Relaxed structures: Fm-3m Al(111) on Fdd2 PtF4(100)

4 cells of Al(111) on 1 of PtF4(100), with [1-10] along [001]; the film is strained by −1.5% and −1.6% in the plane and +1.4% along its normal. The learned potential PET-MAD placed the film on the substrate, for up to three pairs of terminations. DFT then relaxed up to 6 Å on each side of the interface, with the rest of the substrate held and the rest of the film rigid, and the same atoms of each slab alone.

The interface (24 Al, 32 F and 8 Pt atoms), relaxed in r2SCAN+rVV10:
64
Lattice="5.5336 0 0 2.7668 4.7977 0 0 0 44.8" pbc="T T F"
F 3.139 0.113 6.512
F 1.678 2.53 6.791
F 5.574 0.1 7.589
Pt 6.714 3.96 7.889
F 4.886 3.019 8.272
F 3.317 0.693 9.053
F 2.095 2.95 9.351
Pt 3.94 2.362 9.911
F 5.552 1.649 10.579
F 4.183 4.067 10.979
F 2.773 1.687 11.431
F 6.856 4.084 11.35
Pt 2.737 0 12.436
F 1.265 0.813 13.577
F 4.013 0.803 13.575
F 2.629 3.202 13.607
F 5.415 3.212 13.605
Pt 6.888 2.399 14.745
F 2.629 1.596 15.884
F 5.415 1.586 15.886
F 4.013 3.995 15.916
F 6.798 3.985 15.914
Pt 5.504 0 17.054
F 1.246 0.803 18.193
F 4.031 0.813 18.195
F 2.648 3.212 18.222
F 5.396 3.202 18.224
Pt 4.121 2.399 19.363
F 2.652 1.492 20.451
F 5.385 1.6 20.495
F 4.12 4.026 20.466
F 6.757 3.96 20.473
Pt 5.58 4.765 21.689
F 2.977 3.207 22.405
F 4.151 0.734 22.754
F 5.682 3.252 23.004
F 1.529 0.841 23.055
Pt 1.867 2.616 23.957
F 3.685 2.101 24.823
F 7.888 4.427 24.799
Al 6.438 2.068 26.228
Al 3.744 2.062 26.581
Al 7.861 4.522 26.561
Al 5.09 4.482 26.763
Al 2.292 2.862 28.829
Al 0.917 0.48 28.965
Al 3.699 0.477 28.979
Al 5.079 2.86 28.963
Al 2.341 1.29 31.27
Al 5.108 1.29 31.27
Al 3.725 3.688 31.27
Al 6.491 3.688 31.27
Al 3.725 2.089 33.6
Al 6.491 2.089 33.6
Al 5.108 4.488 33.6
Al 7.875 4.488 33.6
Al 0.96 0.495 35.923
Al 3.727 0.495 35.923
Al 2.343 2.894 35.923
Al 5.11 2.894 35.923
Al 2.339 1.302 38.264
Al 5.106 1.302 38.264
Al 3.723 3.7 38.264
Al 6.49 3.7 38.264

The slab of Fdd2 PtF4(100) alone (32 F and 8 Pt atoms), relaxed in r2SCAN+rVV10:
40
Lattice="5.5336 0 0 2.7668 4.7977 0 0 0 32" pbc="T T F"
F 3.139 0.113 6.586
F 1.678 2.53 6.865
F 5.574 0.1 7.663
Pt 6.714 3.96 7.963
F 4.886 3.019 8.346
F 3.317 0.693 9.127
F 2.095 2.95 9.425
Pt 3.94 2.362 9.985
F 5.552 1.649 10.653
F 4.183 4.067 11.053
F 6.856 4.084 11.424
F 2.773 1.687 11.505
Pt 2.737 0 12.51
F 4.013 0.803 13.649
F 1.265 0.813 13.651
F 2.629 3.202 13.681
F 5.415 3.212 13.678
Pt 6.888 2.399 14.819
F 2.629 1.596 15.958
F 5.415 1.586 15.96
F 4.013 3.995 15.989
F 6.798 3.985 15.987
Pt 5.504 0 17.128
F 1.246 0.803 18.267
F 4.031 0.813 18.269
F 2.648 3.212 18.296
F 5.396 3.202 18.298
Pt 4.121 2.399 19.437
F 5.438 1.648 20.52
F 4.135 4.064 20.475
F 2.802 1.615 20.783
F 6.928 3.966 21.238
Pt 5.341 4.755 21.909
F 0.835 0.731 22.465
F 4.73 3.173 22.884
F 3.534 0.662 23.459
Pt 5.352 1.571 23.996
F 6.912 2.45 24.505
F 0.195 0.025 24.958
F 4.342 2.346 25.361

The strained slab of Fm-3m Al(111) alone (24 Al atoms), relaxed in r2SCAN+rVV10:
24
Lattice="5.5336 0 0 2.7668 4.7977 0 0 0 25.6" pbc="T T F"
Al 3.719 2.074 6.972
Al 6.486 2.074 6.972
Al 5.103 4.473 6.972
Al 7.87 4.473 6.972
Al 0.956 0.482 9.312
Al 3.723 0.482 9.312
Al 2.34 2.881 9.312
Al 5.106 2.881 9.312
Al 2.338 1.286 11.635
Al 5.105 1.286 11.635
Al 3.721 3.685 11.635
Al 6.488 3.685 11.635
Al 3.721 2.086 13.964
Al 6.488 2.086 13.964
Al 5.105 4.485 13.964
Al 7.872 4.485 13.964
Al 0.956 0.492 16.288
Al 3.723 0.492 16.288
Al 2.34 2.891 16.288
Al 5.107 2.891 16.288
Al 2.336 1.298 18.628
Al 5.103 1.298 18.628
Al 3.72 3.697 18.628
Al 6.486 3.697 18.628
